Relaxed structures from a DFT study of SiCl2 adsorbed on β-Si3N4(0001) with 6.0 NH2 and 6.0 NH per nm²

They can include metastable forms and reference structures, such as a clean host or a free molecule. Learned potentials proposed many of the starting structures, and made any amorphous part.

A slab (Cl2H45N69Si46), relaxed in r2SCAN+rVV10 with the first 60 atoms held:
162
Lattice="13.1581 0 0 -6.5791 11.3953 0 0 0 30" pbc="T T F"
H 10.907 0.976 5
H 6.859 1.361 5
H 1.971 1.461 5
H 4.328 4.775 5
H 0.28 5.159 5
H 8.55 5.26 5
H -2.251 8.573 5
H 6.859 8.957 5
H 1.971 9.058 5
H 4.546 1.866 5.36
H -0.657 2.727 5.36
H 9.268 3.005 5.359
H -2.033 5.664 5.36
H 5.922 6.525 5.36
H 2.689 6.803 5.359
H 4.546 9.463 5.36
H -0.657 10.323 5.36
H -3.89 10.602 5.359
N 8.772 0 6.197
Si 10.487 0.212 6.197
Si 7.731 1.379 6.197
Si 1.52 2.207 6.197
N -0.203 2.392 6.197
N 4.609 2.426 6.197
N 8.752 2.779 6.197
N 2.193 3.798 6.197
Si 3.908 4.011 6.197
Si 1.152 5.177 6.197
Si 8.099 6.006 6.197
N -1.97 6.225 6.197
N 6.376 6.191 6.197
N 2.173 6.577 6.197
N -4.386 7.597 6.197
Si -2.672 7.809 6.197
Si 7.731 8.975 6.197
Si 1.52 9.804 6.197
N -0.203 9.989 6.197
N 4.609 10.023 6.197
N -4.406 10.375 6.197
N 4.386 0 7.649
N 10.985 1.02 7.649
N 1.97 1.372 7.649
N 6.782 1.406 7.649
Si 5.059 1.591 7.649
Si -1.152 2.42 7.649
Si 9.251 3.586 7.649
N -2.193 3.799 7.649
N 4.406 4.818 7.649
N 0.203 5.205 7.649
N 8.549 5.171 7.649
Si -1.52 5.389 7.649
Si 5.427 6.218 7.649
Si 2.672 7.384 7.649
N 4.386 7.597 7.649
N -2.173 8.617 7.649
N 1.97 8.969 7.649
N 6.782 9.003 7.649
Si 5.059 9.188 7.649
Si -1.152 10.017 7.649
Si -3.908 11.183 7.649
N 8.771 0.001 9.125
Si 10.491 0.203 9.102
Si 7.737 1.39 9.104
Si 1.503 2.206 9.104
N -0.221 2.391 9.096
N 4.621 2.415 9.099
N 8.757 2.792 9.095
N 2.194 3.797 9.125
Si 3.911 3.997 9.09
Si 1.154 5.183 9.103
Si 8.089 6.006 9.103
N -1.963 6.21 9.096
N 6.362 6.193 9.091
N 2.183 6.585 9.099
N -4.386 7.596 9.127
Si -2.665 7.797 9.103
Si 7.741 8.988 9.101
Si 1.505 9.807 9.102
N -0.221 9.987 9.097
N 4.618 10.014 9.092
N -4.397 10.391 9.097
N 4.408 4.814 10.543
Si 5.415 6.224 10.541
N 10.987 1.002 10.556
N 1.952 1.381 10.559
N 6.797 1.413 10.559
Si 5.082 1.586 10.561
Si -1.166 2.408 10.56
Si 9.24 3.597 10.561
N 0.211 5.198 10.553
N 8.519 5.17 10.56
Si -1.508 5.382 10.559
Si 2.667 7.406 10.551
N 4.387 7.608 10.639
N -2.175 8.6 10.558
N 1.959 8.981 10.558
N 6.798 9.014 10.554
Si 5.081 9.194 10.551
Si -1.169 10.003 10.558
Si -3.915 11.203 10.562
N 4.385 0.003 10.656
N 10.958 3.796 10.652
N -0.163 2.408 11.943
N 4.583 2.471 11.944
N 8.74 2.722 11.941
N 6.405 6.239 11.948
N -2.019 6.252 11.939
N 2.161 6.527 11.926
N -0.165 10.001 11.942
N 4.57 10.057 11.934
N -4.418 10.335 11.944
Si 10.477 0.232 12.023
Si 7.717 1.356 12.033
Si 1.529 2.2 12.033
Si 3.856 4.003 11.958
Si 1.127 5.169 12.029
Si 8.116 6.004 12.026
Si -2.689 7.823 12.024
Si 7.725 8.968 12.022
Si 1.529 9.812 12.018
N 2.179 3.804 12.152
N 8.762 7.595 12.17
N 2.198 11.389 12.17
H 9.485 2.7 12.636
H -0.512 3.06 12.644
H -2.417 5.623 12.636
H 6.135 7.016 12.56
H -3.674 10.306 12.641
H -0.5 10.683 12.623
H 4.205 1.844 12.654
H 4.252 9.414 12.653
H 2.427 7.009 12.776
H 5.397 5.266 13.086
N 10.905 1.121 13.434
N 6.737 1.232 13.441
N 2.115 1.419 13.444
N 4.484 4.869 13.408
N 8.648 5.169 13.434
N -2.271 8.727 13.431
N 6.715 8.869 13.417
H 8.328 4.217 13.55
N 0.173 5.11 13.451
N 2.018 8.961 13.46
H 11.877 1.321 13.617
H 3.906 5.685 13.613
H -0.52 5.822 13.619
H -1.304 8.965 13.588
H 6.099 9.639 13.63
H 1.817 0.48 13.656
H 6.125 1.983 13.738
H 1.361 8.283 13.826
H 7.226 0.867 14.247
H 2.294 9.575 14.216
H 10.403 0.892 14.279
H 2.173 1.999 14.273
H 0.671 4.843 14.292
H 8.502 5.685 14.293
H -2.729 8.439 14.284
H 7.144 8.499 14.254
Si 4.844 3.971 15.078
Cl 2.789 4.172 15.774
Cl 5.683 5.783 15.925

A slab (Cl2H45N69Si46), relaxed in r2SCAN+rVV10 with the first 60 atoms held:
162
Lattice="13.1581 0 0 -6.5791 11.3953 0 0 0 30" pbc="T T F"
H 10.907 0.976 5
H 6.859 1.361 5
H 1.971 1.461 5
H 4.328 4.775 5
H 0.28 5.159 5
H 8.55 5.26 5
H -2.251 8.573 5
H 6.859 8.957 5
H 1.971 9.058 5
H 4.546 1.866 5.36
H -0.657 2.727 5.36
H 9.268 3.005 5.359
H -2.033 5.664 5.36
H 5.922 6.525 5.36
H 2.689 6.803 5.359
H 4.546 9.463 5.36
H -0.657 10.323 5.36
H -3.89 10.602 5.359
N 8.772 0 6.197
Si 10.487 0.212 6.197
Si 7.731 1.379 6.197
Si 1.52 2.207 6.197
N -0.203 2.392 6.197
N 4.609 2.426 6.197
N 8.752 2.779 6.197
N 2.193 3.798 6.197
Si 3.908 4.011 6.197
Si 1.152 5.177 6.197
Si 8.099 6.006 6.197
N -1.97 6.225 6.197
N 6.376 6.191 6.197
N 2.173 6.577 6.197
N -4.386 7.597 6.197
Si -2.672 7.809 6.197
Si 7.731 8.975 6.197
Si 1.52 9.804 6.197
N -0.203 9.989 6.197
N 4.609 10.023 6.197
N -4.406 10.375 6.197
N 4.386 0 7.649
N 10.985 1.02 7.649
N 1.97 1.372 7.649
N 6.782 1.406 7.649
Si 5.059 1.591 7.649
Si -1.152 2.42 7.649
Si 9.251 3.586 7.649
N -2.193 3.799 7.649
N 4.406 4.818 7.649
N 0.203 5.205 7.649
N 8.549 5.171 7.649
Si -1.52 5.389 7.649
Si 5.427 6.218 7.649
Si 2.672 7.384 7.649
N 4.386 7.597 7.649
N -2.173 8.617 7.649
N 1.97 8.969 7.649
N 6.782 9.003 7.649
Si 5.059 9.188 7.649
Si -1.152 10.017 7.649
Si -3.908 11.183 7.649
N 8.771 0 9.128
Si 10.491 0.203 9.103
Si 7.737 1.39 9.104
Si 1.502 2.205 9.104
N -0.221 2.39 9.096
N 4.62 2.415 9.098
N 8.758 2.791 9.094
N 2.193 3.796 9.127
Si 3.91 3.996 9.087
Si 1.155 5.184 9.103
Si 8.09 6.007 9.102
N -1.961 6.211 9.095
N 6.363 6.191 9.091
N 2.183 6.586 9.101
N -4.385 7.597 9.127
Si -2.664 7.797 9.103
Si 7.74 8.988 9.101
Si 1.505 9.806 9.104
N -0.22 9.989 9.097
N 4.616 10.012 9.094
N -4.399 10.392 9.097
N 4.405 4.814 10.536
Si 5.42 6.22 10.545
N 10.987 1.001 10.557
N 1.951 1.383 10.559
N 6.796 1.417 10.56
Si 5.08 1.587 10.561
Si -1.165 2.407 10.56
Si 9.243 3.598 10.558
N 10.961 3.796 10.649
N 0.212 5.197 10.554
N 8.528 5.171 10.554
Si -1.507 5.382 10.557
Si 2.667 7.405 10.557
N 4.388 7.604 10.648
N -2.173 8.601 10.556
N 1.958 8.981 10.562
N 6.795 9.011 10.553
Si 5.079 9.191 10.553
Si -1.168 10.005 10.559
Si -3.917 11.203 10.562
N 4.384 0.005 10.657
N -0.163 2.407 11.943
N 4.576 2.471 11.948
N 8.743 2.725 11.938
Si 3.856 4.009 11.949
N 6.418 6.219 11.94
N -2.02 6.252 11.935
N 2.162 6.519 11.93
N -0.164 10.005 11.941
N 4.568 10.056 11.936
N -4.418 10.326 11.938
Si 10.478 0.233 12.026
Si 7.72 1.36 12.031
Si 1.527 2.194 12.038
Si 1.122 5.164 12.033
Si 8.124 6.002 12.021
Si -2.686 7.825 12.022
Si 7.723 8.96 12.019
Si 1.529 9.812 12.024
N 2.181 3.8 12.172
N 8.767 7.595 12.171
N 2.196 11.393 12.178
H 4.154 1.839 12.63
H 9.486 2.706 12.636
H -0.511 3.059 12.646
H -2.426 5.622 12.627
H 6.124 6.953 12.589
H 4.228 9.415 12.647
H -3.676 10.302 12.637
H -0.504 10.676 12.63
H 2.465 6.954 12.793
H 5.48 5 13.284
N 10.907 1.123 13.436
N 6.726 1.264 13.436
N 2.105 1.391 13.431
N 4.469 4.86 13.417
N 0.146 5.103 13.441
N 8.673 5.175 13.428
N -2.262 8.725 13.431
N 6.715 8.866 13.42
H 4.092 5.807 13.463
N 2.036 8.971 13.459
H 11.879 1.323 13.617
H 6.059 1.994 13.634
H 8.335 4.234 13.576
H -0.549 5.824 13.566
H -1.29 8.945 13.588
H 6.093 9.638 13.611
H 1.817 0.453 13.653
H 1.438 8.238 13.817
H 2.346 1.943 14.245
H 2.287 9.582 14.224
H 10.41 0.885 14.281
H 7.204 0.983 14.28
H 0.66 4.933 14.297
H 8.568 5.709 14.281
H -2.715 8.424 14.283
H 7.182 8.56 14.263
Si 4.086 4.032 15.14
Cl 2.828 5.718 15.724
Cl 5.978 4.669 15.97
